Relaxed structures from a DFT study of Co on Al's site at the 1/2⟨110⟩ edge dislocation in Al (Fm-3m)

They can include metastable forms and reference structures, such as a clean host or a free molecule. Learned potentials proposed many of the starting structures, and made any amorphous part.

The defect in the dipole's cell (Al743Co), relaxed in PBEsol with the first 506 atoms held:
744
Lattice="44.2214 0 0 0.0733 27.8419 2.4589 0 0 9.8355" pbc="T T T"
Al 5.705 1.381 0.748
Al 17.616 1.38 0.744
Al 8.663 1.494 0.717
Al 11.652 1.538 0.703
Al 14.649 1.497 0.713
Al 29.39 0.795 0.841
Al 26.454 0.918 0.82
Al 23.516 1.069 0.798
Al 44.054 1.094 0.795
Al 2.763 1.239 0.775
Al 20.571 1.227 0.774
Al 29.549 7.71 0.784
Al 32.38 7.662 0.786
Al 35.214 7.672 0.785
Al 38.047 7.735 0.78
Al 26.724 7.805 0.781
Al 40.875 7.838 0.775
Al 23.913 7.932 0.781
Al 43.688 7.966 0.775
Al 2.254 8.104 0.787
Al 21.132 8.079 0.795
Al 18.395 8.247 0.841
Al 4.997 8.258 0.827
Al 7.69 8.405 0.917
Al 15.707 8.394 0.939
Al 10.361 8.413 1.019
Al 13.035 8.398 1.031
Al 7.086 3.719 1.524
Al 16.238 3.718 1.517
Al 10.112 3.793 1.476
Al 13.195 3.79 1.47
Al 33.798 3.027 1.644
Al 27.994 3.139 1.628
Al 30.898 3.052 1.641
Al 36.697 3.073 1.636
Al 39.597 3.172 1.621
Al 25.085 3.265 1.61
Al 42.499 3.298 1.605
Al 1.188 3.435 1.587
Al 22.164 3.411 1.589
Al 4.118 3.578 1.564
Al 19.221 3.568 1.561
Al 30.992 10.008 1.591
Al 28.193 10.083 1.593
Al 25.406 10.202 1.598
Al 0.751 10.38 1.605
Al 22.637 10.352 1.61
Al 3.505 10.539 1.625
Al 19.889 10.521 1.634
Al 25.61 17.272 1.602
Al 22.864 17.443 1.628
Al 20.097 17.596 1.641
Al 6.101 17.719 1.649
Al 17.312 17.719 1.646
Al 8.904 17.8 1.65
Al 11.71 17.828 1.65
Al 14.514 17.8 1.649
Al 6.241 10.697 1.658
Al 17.155 10.689 1.668
Al 8.977 10.79 1.696
Al 11.7 10.8 1.716
Al 14.421 10.78 1.704
Al 11.655 6.036 2.095
Al 8.524 6.027 2.199
Al 14.783 6.018 2.173
Al 5.454 5.922 2.335
Al 17.883 5.912 2.322
Al 32.364 5.342 2.441
Al 29.497 5.393 2.436
Al 35.23 5.352 2.439
Al 38.097 5.42 2.431
Al 26.625 5.492 2.425
Al 40.967 5.527 2.42
Al 23.745 5.62 2.411
Al 43.842 5.652 2.407
Al 2.512 5.784 2.388
Al 20.845 5.761 2.386
Al 26.855 12.482 2.41
Al 24.095 12.63 2.425
Al 21.346 12.799 2.448
Al 24.37 19.717 2.442
Al 22.008 26.727 2.445
Al 4.394 26.88 2.424
Al 19.069 26.879 2.423
Al 7.321 27.003 2.404
Al 16.133 27.007 2.401
Al 4.802 12.976 2.467
Al 18.598 12.964 2.473
Al 7.563 13.094 2.491
Al 10.326 13.146 2.512
Al 13.083 13.143 2.515
Al 15.841 13.085 2.497
Al 21.592 19.866 2.459
Al 18.784 19.995 2.46
Al 7.463 20.091 2.46
Al 10.297 20.148 2.455
Al 13.13 20.15 2.454
Al 15.961 20.096 2.456
Al 27.911 26.417 2.5
Al 24.955 26.569 2.469
Al 22.045 1.147 3.245
Al 1.297 1.166 3.244
Al 4.233 1.311 3.221
Al 19.095 1.305 3.219
Al 7.181 1.444 3.191
Al 16.135 1.446 3.186
Al 10.153 1.526 3.166
Al 13.155 1.528 3.164
Al 30.964 7.679 3.245
Al 33.797 7.66 3.245
Al 36.631 7.697 3.241
Al 28.135 7.753 3.241
Al 39.463 7.782 3.236
Al 25.316 7.866 3.239
Al 42.284 7.9 3.233
Al 0.865 8.034 3.237
Al 22.517 8.003 3.244
Al 25.527 14.91 3.235
Al 30.859 0.752 3.307
Al 27.922 0.852 3.29
Al 24.986 0.992 3.268
Al 3.632 8.179 3.261
Al 19.757 8.16 3.271
Al 6.349 8.34 3.325
Al 17.047 8.333 3.343
Al 22.78 15.08 3.26
Al 20.027 15.244 3.281
Al 6.145 15.385 3.292
Al 17.263 15.379 3.293
Al 8.927 15.467 3.3
Al 11.709 15.494 3.305
Al 14.488 15.464 3.302
Al 26.151 21.96 3.344
Al 23.22 22.108 3.301
Al 20.329 22.245 3.282
Al 5.983 22.359 3.272
Al 8.851 22.444 3.263
Al 14.583 22.448 3.261
Al 17.453 22.364 3.269
Al 11.717 22.477 3.258
Al 9.027 8.428 3.433
Al 11.697 8.394 3.499
Al 14.37 8.41 3.452
Al 11.652 3.796 3.923
Al 2.65 3.506 4.036
Al 20.697 3.488 4.035
Al 17.735 3.647 4
Al 5.596 3.651 4.005
Al 8.59 3.769 3.958
Al 14.726 3.768 3.95
Al 32.348 3.03 4.102
Al 35.247 3.042 4.1
Al 29.447 3.089 4.094
Al 38.147 3.118 4.088
Al 26.541 3.199 4.078
Al 41.047 3.233 4.072
Al 23.627 3.337 4.059
Al 43.952 3.366 4.055
Al 29.592 10.04 4.051
Al 26.798 10.138 4.054
Al 24.019 10.274 4.062
Al 21.261 10.434 4.079
Al 2.13 10.458 4.072
Al 4.874 10.62 4.099
Al 18.521 10.609 4.109
Al 15.787 10.747 4.146
Al 7.609 10.757 4.136
Al 24.239 17.359 4.075
Al 21.483 17.522 4.095
Al 18.706 17.662 4.103
Al 7.502 17.765 4.108
Al 10.307 17.821 4.109
Al 13.113 17.821 4.108
Al 15.914 17.766 4.107
Al 24.828 24.307 4.126
Al 21.895 24.46 4.102
Al 4.472 24.598 4.084
Al 18.979 24.6 4.082
Al 7.372 24.71 4.068
Al 16.072 24.715 4.065
Al 10.271 24.779 4.057
Al 13.17 24.782 4.056
Al 10.341 10.801 4.169
Al 13.059 10.794 4.173
Al 10.096 6.039 4.586
Al 13.213 6.032 4.57
Al 6.968 5.985 4.738
Al 16.353 5.978 4.715
Al 19.376 5.836 4.822
Al 3.973 5.853 4.828
Al 11.724 27.094 4.846
Al 33.797 5.339 4.899
Al 28.062 5.438 4.89
Al 30.931 5.361 4.898
Al 36.663 5.38 4.894
Al 39.532 5.47 4.885
Al 25.187 5.554 4.878
Al 42.403 5.588 4.873
Al 1.063 5.718 4.858
Al 22.299 5.689 4.859
Al 28.239 12.423 4.863
Al 25.473 12.552 4.875
Al 22.72 12.714 4.894
Al 3.424 12.899 4.914
Al 19.973 12.884 4.919
Al 6.181 13.042 4.938
Al 17.221 13.032 4.944
Al 25.742 19.634 4.881
Al 22.986 19.793 4.912
Al 20.191 19.933 4.919
Al 6.047 20.046 4.921
Al 17.374 20.05 4.917
Al 8.88 20.126 4.916
Al 14.546 20.129 4.914
Al 11.713 20.156 4.913
Al 26.432 26.49 4.943
Al 23.481 26.648 4.915
Al 2.931 26.811 4.892
Al 20.538 26.804 4.893
Al 5.857 26.946 4.872
Al 17.601 26.947 4.871
Al 8.787 27.05 4.854
Al 14.664 27.054 4.852
Al 8.945 13.128 4.961
Al 14.462 13.121 4.967
Al 11.705 13.151 4.976
Al 8.663 1.494 5.635
Al 11.652 1.538 5.621
Al 14.649 1.497 5.631
Al 26.454 0.919 5.738
Al 23.516 1.069 5.716
Al 44.054 1.094 5.713
Al 2.763 1.239 5.692
Al 20.571 1.227 5.692
Al 5.705 1.381 5.666
Al 17.616 1.38 5.662
Al 29.549 7.71 5.702
Al 32.38 7.662 5.704
Al 35.214 7.672 5.702
Al 38.047 7.735 5.698
Al 26.724 7.805 5.698
Al 40.875 7.838 5.693
Al 23.913 7.932 5.698
Al 43.688 7.966 5.693
Al 2.254 8.104 5.704
Al 21.132 8.079 5.712
Al 4.997 8.258 5.745
Al 26.903 14.833 5.681
Al 24.154 14.994 5.707
Al 21.405 15.164 5.73
Al 4.758 15.325 5.746
Al 18.647 15.317 5.747
Al 21.772 22.178 5.749
Al 4.548 22.304 5.736
Al 18.89 22.308 5.734
Al 7.418 22.407 5.726
Al 16.018 22.412 5.723
Al 10.284 22.468 5.719
Al 13.15 22.47 5.718
Al 29.39 0.795 5.759
Al 18.395 8.247 5.759
Al 7.69 8.405 5.835
Al 7.536 15.433 5.756
Al 15.876 15.428 5.757
Al 10.318 15.488 5.762
Al 13.099 15.486 5.763
Al 24.678 22.036 5.776
Al 10.361 8.413 5.937
Al 13.035 8.397 5.948
Al 15.707 8.394 5.856
Al 7.086 3.719 6.442
Al 16.238 3.718 6.435
Al 10.112 3.792 6.393
Al 13.195 3.789 6.388
Al 27.994 3.139 6.546
Al 39.597 3.172 6.539
Al 25.085 3.265 6.528
Al 42.499 3.298 6.522
Al 1.188 3.435 6.505
Al 22.164 3.411 6.507
Al 4.118 3.578 6.481
Al 19.221 3.568 6.479
Al 30.992 10.008 6.509
Al 28.193 10.083 6.511
Al 25.406 10.202 6.516
Al 0.751 10.38 6.522
Al 22.637 10.352 6.528
Al 3.505 10.539 6.543
Al 25.61 17.272 6.52
Al 22.864 17.443 6.545
Al 20.435 24.532 6.55
Al 5.922 24.658 6.534
Al 17.525 24.662 6.532
Al 8.822 24.752 6.52
Al 11.72 24.79 6.514
Al 14.621 24.756 6.518
Al 33.798 3.027 6.561
Al 30.898 3.052 6.558
Al 36.697 3.073 6.554
Al 19.889 10.521 6.552
Al 6.241 10.697 6.576
Al 17.155 10.689 6.586
Al 8.977 10.79 6.614
Al 11.7 10.8 6.634
Al 14.421 10.78 6.622
Al 20.097 17.596 6.559
Al 6.101 17.719 6.567
Al 17.312 17.719 6.564
Al 8.904 17.8 6.567
Al 11.71 17.828 6.567
Al 14.514 17.8 6.566
Al 26.307 24.227 6.601
Al 23.359 24.385 6.572
Al 11.655 6.036 7.013
Al 8.525 6.027 7.116
Al 14.782 6.018 7.09
Al 17.883 5.912 7.24
Al 38.097 5.42 7.349
Al 26.625 5.492 7.343
Al 40.967 5.527 7.338
Al 23.745 5.62 7.328
Al 43.842 5.652 7.325
Al 2.512 5.784 7.306
Al 20.845 5.761 7.304
Al 5.454 5.922 7.253
Al 26.855 12.481 7.327
Al 24.095 12.63 7.343
Al 4.394 26.88 7.342
Al 19.069 26.879 7.341
Al 7.321 27.003 7.321
Al 16.133 27.007 7.319
Al 10.255 27.081 7.307
Al 13.195 27.084 7.307
Al 32.364 5.342 7.358
Al 29.497 5.393 7.354
Al 35.23 5.352 7.356
Al 21.346 12.799 7.365
Al 4.802 12.976 7.385
Al 18.598 12.964 7.391
Al 7.563 13.094 7.408
Al 10.326 13.146 7.43
Al 13.083 13.143 7.433
Al 15.841 13.085 7.415
Al 24.37 19.717 7.36
Al 21.592 19.866 7.376
Al 18.784 19.995 7.377
Al 7.463 20.091 7.377
Al 10.297 20.148 7.373
Al 13.13 20.15 7.372
Al 15.961 20.096 7.374
Al 27.911 26.417 7.418
Al 24.955 26.569 7.387
Al 22.008 26.727 7.363
Al 4.233 1.311 8.139
Al 19.095 1.305 8.136
Al 7.181 1.444 8.108
Al 16.135 1.446 8.104
Al 10.153 1.526 8.083
Al 13.154 1.528 8.081
Al 30.859 0.752 8.224
Al 27.922 0.852 8.207
Al 24.986 0.992 8.185
Al 22.045 1.147 8.163
Al 1.297 1.166 8.161
Al 30.964 7.68 8.162
Al 33.797 7.66 8.162
Al 36.631 7.697 8.159
Al 28.135 7.753 8.158
Al 39.463 7.782 8.153
Al 25.316 7.866 8.156
Al 42.284 7.9 8.15
Al 0.865 8.034 8.155
Al 22.518 8.003 8.161
Al 3.632 8.179 8.178
Al 19.757 8.159 8.188
Al 6.349 8.34 8.242
Al 25.527 14.91 8.153
Al 22.78 15.08 8.178
Al 20.027 15.244 8.198
Al 6.145 15.385 8.21
Al 17.263 15.379 8.211
Al 8.927 15.467 8.218
Al 11.709 15.494 8.223
Al 14.488 15.464 8.22
Al 23.22 22.108 8.219
Al 20.329 22.245 8.2
Al 5.983 22.359 8.19
Al 8.851 22.444 8.18
Al 14.583 22.448 8.178
Al 17.453 22.364 8.187
Al 11.717 22.477 8.176
Al 17.047 8.334 8.26
Al 26.151 21.96 8.262
Al 9.026 8.428 8.35
Al 11.697 8.394 8.416
Al 14.37 8.41 8.369
Al 11.652 3.796 8.841
Al 17.735 3.647 8.917
Al 5.597 3.651 8.922
Al 8.59 3.769 8.875
Al 14.726 3.768 8.867
Al 32.348 3.03 9.02
Al 35.247 3.042 9.017
Al 29.447 3.089 9.011
Al 38.147 3.118 9.005
Al 26.541 3.199 8.996
Al 41.047 3.233 8.989
Al 23.627 3.337 8.976
Al 43.952 3.366 8.972
Al 2.649 3.506 8.953
Al 20.697 3.488 8.953
Al 29.592 10.04 8.968
Al 26.798 10.138 8.971
Al 24.019 10.274 8.979
Al 21.261 10.434 8.996
Al 2.13 10.458 8.99
Al 4.874 10.62 9.017
Al 18.522 10.609 9.026
Al 24.239 17.359 8.993
Al 21.483 17.522 9.012
Al 18.706 17.662 9.021
Al 7.502 17.765 9.025
Al 10.307 17.821 9.026
Al 13.113 17.821 9.025
Al 15.914 17.766 9.024
Al 24.828 24.307 9.044
Al 21.895 24.46 9.019
Al 4.472 24.598 9.001
Al 18.979 24.6 8.999
Al 7.372 24.71 8.985
Al 16.072 24.715 8.983
Al 10.271 24.779 8.975
Al 13.17 24.782 8.974
Al 15.787 10.747 9.063
Al 7.609 10.757 9.053
Al 10.341 10.801 9.086
Al 13.059 10.794 9.09
Al 10.095 6.039 9.503
Al 13.213 6.032 9.488
Al 16.352 5.978 9.631
Al 19.376 5.836 9.739
Al 3.973 5.853 9.745
Al 6.968 5.985 9.654
Al 33.797 5.339 9.816
Al 28.062 5.438 9.807
Al 30.931 5.361 9.815
Al 36.663 5.38 9.811
Al 39.532 5.47 9.802
Al 25.187 5.554 9.795
Al 42.403 5.588 9.79
Al 1.063 5.718 9.775
Al 22.299 5.689 9.777
Al 28.239 12.423 9.78
Al 25.473 12.552 9.792
Al 22.72 12.714 9.812
Al 3.424 12.899 9.832
Al 19.973 12.884 9.837
Al 25.742 19.634 9.798
Al 22.986 19.793 9.829
Al 20.191 19.933 9.836
Al 6.047 20.046 9.838
Al 17.374 20.05 9.834
Al 8.88 20.126 9.833
Al 14.546 20.129 9.831
Al 11.713 20.156 9.83
Al 23.481 26.648 9.833
Al 2.931 26.811 9.81
Al 20.538 26.804 9.81
Al 5.857 26.946 9.79
Al 17.601 26.948 9.788
Al 8.787 27.05 9.771
Al 11.724 27.094 9.764
Al 14.664 27.054 9.77
Al 6.181 13.042 9.855
Al 17.221 13.032 9.861
Al 8.945 13.128 9.878
Al 14.462 13.122 9.884
Al 11.705 13.151 9.893
Al 26.432 26.49 9.86
Al 26.903 14.833 10.599
Al 24.154 14.994 10.624
Al 21.405 15.164 10.648
Al 7.418 22.407 10.643
Al 16.018 22.412 10.64
Al 10.284 22.468 10.636
Al 13.15 22.47 10.635
Al 4.758 15.325 10.664
Al 18.647 15.317 10.664
Al 7.536 15.433 10.673
Al 15.876 15.428 10.674
Al 10.318 15.488 10.68
Al 13.099 15.486 10.681
Al 24.677 22.036 10.693
Al 21.772 22.178 10.667
Al 4.548 22.304 10.654
Al 18.89 22.308 10.651
Al 17.525 24.662 11.449
Al 8.822 24.751 11.437
Al 11.72 24.79 11.431
Al 14.621 24.756 11.435
Al 26.307 24.227 11.519
Al 23.359 24.385 11.489
Al 20.435 24.532 11.468
Al 5.922 24.658 11.452
Al 10.255 27.081 12.225
Al 13.195 27.084 12.224
Al 35.273 0.732 0.849
Al 38.198 0.821 0.834
Al 41.12 0.941 0.813
Al 32.334 0.724 0.851
Al 31.099 17.04 1.531
Al 33.839 17.047 1.534
Al 33.798 9.992 1.589
Al 36.604 10.027 1.59
Al 39.402 10.112 1.592
Al 42.195 10.239 1.594
Al 28.353 17.113 1.567
Al 36.554 17.111 1.569
Al 39.227 17.215 1.593
Al 41.965 17.32 1.632
Al 0.516 17.463 1.639
Al 3.301 17.601 1.647
Al 32.522 19.429 2.194
Al 35.284 19.464 2.216
Co 37.818 19.244 2.308
Al 29.817 19.414 2.29
Al 32.408 12.331 2.392
Al 35.192 12.34 2.397
Al 29.628 12.38 2.398
Al 37.967 12.422 2.402
Al 40.738 12.517 2.414
Al 43.509 12.659 2.425
Al 2.046 12.821 2.445
Al 27.113 19.547 2.391
Al 40.351 19.595 2.436
Al 1.465 26.738 2.443
Al 43.199 19.736 2.461
Al 1.797 19.868 2.467
Al 4.628 19.992 2.464
Al 30.881 26.31 2.526
Al 33.891 26.265 2.532
Al 36.869 26.304 2.52
Al 39.796 26.42 2.485
Al 42.754 26.591 2.465
Al 31.045 14.695 3.187
Al 33.8 14.672 3.18
Al 36.561 14.738 3.196
Al 28.283 14.772 3.21
Al 39.316 14.835 3.221
Al 42.08 14.931 3.245
Al 33.806 0.717 3.312
Al 36.738 0.768 3.304
Al 39.661 0.877 3.281
Al 42.585 1.016 3.261
Al 0.609 15.103 3.266
Al 3.371 15.257 3.282
Al 41.515 21.959 3.315
Al 0.222 22.111 3.298
Al 3.108 22.242 3.283
Al 38.474 21.62 3.369
Al 29.189 21.824 3.458
Al 32.314 21.785 3.588
Al 35.336 21.824 3.612
Al 32.395 9.993 4.048
Al 35.199 10.001 4.048
Al 38.004 10.062 4.047
Al 32.45 17.029 3.984
Al 35.152 17.022 3.999
Al 29.722 17.065 4.006
Al 26.982 17.188 4.044
Al 37.889 17.153 3.968
Al 40.803 10.169 4.051
Al 43.587 10.307 4.056
Al 40.648 17.19 4.072
Al 43.371 17.381 4.094
Al 1.911 17.534 4.102
Al 4.699 17.664 4.107
Al 39.888 24.124 4.127
Al 42.862 24.315 4.12
Al 1.563 24.465 4.099
Al 30.807 24.043 4.212
Al 33.85 24.045 4.246
Al 36.958 24.01 4.184
Al 27.793 24.15 4.163
Al 33.853 19.439 4.628
Al 36.544 19.463 4.569
Al 31.154 19.409 4.693
Al 39.151 19.42 4.83
Al 28.461 19.464 4.804
Al 31.017 12.348 4.854
Al 33.798 12.329 4.851
Al 36.579 12.361 4.854
Al 39.356 12.451 4.862
Al 42.128 12.582 4.878
Al 0.667 12.74 4.894
Al 41.84 19.647 4.903
Al 0.404 19.804 4.926
Al 3.216 19.933 4.924
Al 41.27 26.497 4.923
Al 44.218 26.662 4.91
Al 32.366 26.293 5
Al 35.389 26.279 4.991
Al 29.39 26.357 4.975
Al 38.338 26.368 4.962
Al 32.419 14.674 5.639
Al 35.178 14.677 5.646
Al 41.124 0.947 5.73
Al 29.661 14.723 5.656
Al 37.94 14.741 5.662
Al 40.702 14.854 5.698
Al 43.454 15.02 5.719
Al 1.99 15.181 5.734
Al 1.67 22.18 5.749
Al 32.332 0.724 5.77
Al 35.272 0.733 5.768
Al 38.198 0.815 5.754
Al 27.651 21.884 5.848
Al 40.03 21.868 5.782
Al 42.988 22.036 5.757
Al 30.764 21.792 5.998
Al 36.999 21.769 5.964
Al 33.85 21.78 6.092
Al 33.804 17.019 6.444
Al 36.53 17.058 6.417
Al 33.797 9.99 6.507
Al 36.603 10.026 6.506
Al 39.404 10.113 6.508
Al 42.198 10.234 6.512
Al 31.087 17.035 6.452
Al 28.348 17.112 6.484
Al 39.257 17.13 6.485
Al 41.993 17.302 6.548
Al 0.525 17.458 6.56
Al 3.306 17.6 6.563
Al 29.295 24.083 6.644
Al 38.436 24.086 6.624
Al 41.388 24.238 6.575
Al 0.108 24.393 6.566
Al 3.018 24.533 6.55
Al 32.339 24.026 6.704
Al 35.422 24.004 6.675
Al 32.478 19.418 7.118
Al 35.16 19.409 7.085
Al 29.798 19.413 7.21
Al 32.407 12.33 7.311
Al 35.189 12.332 7.313
Al 29.629 12.38 7.318
Al 37.969 12.399 7.318
Al 40.744 12.506 7.332
Al 43.507 12.663 7.345
Al 37.809 19.407 7.256
Al 27.106 19.546 7.308
Al 2.045 12.822 7.364
Al 40.483 19.58 7.379
Al 43.235 19.731 7.384
Al 1.811 19.868 7.385
Al 4.63 19.992 7.382
Al 36.865 26.309 7.445
Al 39.811 26.438 7.403
Al 42.75 26.588 7.373
Al 1.465 26.738 7.359
Al 30.878 26.31 7.451
Al 33.884 26.269 7.458
Al 31.041 14.694 8.105
Al 33.797 14.664 8.094
Al 36.559 14.693 8.11
Al 28.281 14.771 8.127
Al 39.325 14.779 8.144
Al 33.801 0.718 8.229
Al 36.736 0.772 8.222
Al 39.661 0.878 8.201
Al 42.588 1.019 8.181
Al 42.073 14.95 8.169
Al 0.607 15.108 8.187
Al 3.371 15.257 8.199
Al 41.556 21.985 8.221
Al 0.231 22.115 8.212
Al 3.111 22.243 8.202
Al 38.575 21.814 8.339
Al 29.189 21.827 8.375
Al 35.489 21.722 8.52
Al 32.333 21.773 8.526
Al 32.46 17.027 8.908
Al 35.173 16.997 8.909
Al 37.897 17.044 8.903
Al 29.722 17.063 8.925
Al 32.395 9.994 8.967
Al 35.201 10.005 8.967
Al 38.004 10.065 8.966
Al 40.801 10.173 8.97
Al 43.586 10.308 8.976
Al 26.981 17.186 8.963
Al 40.6 17.24 8.999
Al 43.349 17.393 9.02
Al 1.909 17.533 9.021
Al 4.699 17.664 9.026
Al 42.87 24.33 9.03
Al 1.567 24.467 9.019
Al 30.809 24.037 9.132
Al 36.944 24.015 9.121
Al 27.793 24.151 9.08
Al 39.924 24.172 9.06
Al 33.91 23.993 9.156
Al 31.148 19.407 9.617
Al 33.838 19.421 9.564
Al 36.49 19.291 9.665
Al 28.459 19.464 9.723
Al 33.8 12.332 9.772
Al 31.019 12.351 9.773
Al 36.581 12.367 9.777
Al 39.352 12.454 9.789
Al 42.124 12.591 9.798
Al 0.666 12.743 9.813
Al 41.813 19.677 9.848
Al 0.395 19.801 9.844
Al 3.214 19.932 9.844
Al 44.222 26.666 9.826
Al 39.067 19.527 9.887
Al 32.383 26.274 9.911
Al 35.381 26.28 9.911
Al 29.391 26.356 9.893
Al 38.337 26.359 9.89
Al 41.283 26.513 9.852
Al 29.663 14.725 10.574
Al 32.427 14.683 10.558
Al 35.182 14.684 10.567
Al 37.938 14.781 10.598
Al 40.694 14.873 10.616
Al 43.447 15.03 10.635
Al 1.989 15.182 10.652
Al 40.122 21.926 10.709
Al 43.013 22.054 10.677
Al 1.671 22.178 10.667
Al 27.65 21.885 10.764
Al 37.069 21.59 10.919
Al 30.756 21.793 10.914
Al 33.899 21.765 10.985
Al 38.412 24.008 11.548
Al 41.404 24.253 11.514
Al 0.107 24.397 11.485
Al 3.019 24.533 11.469
Al 32.344 24.018 11.603
Al 35.456 23.982 11.59
Al 29.292 24.085 11.564
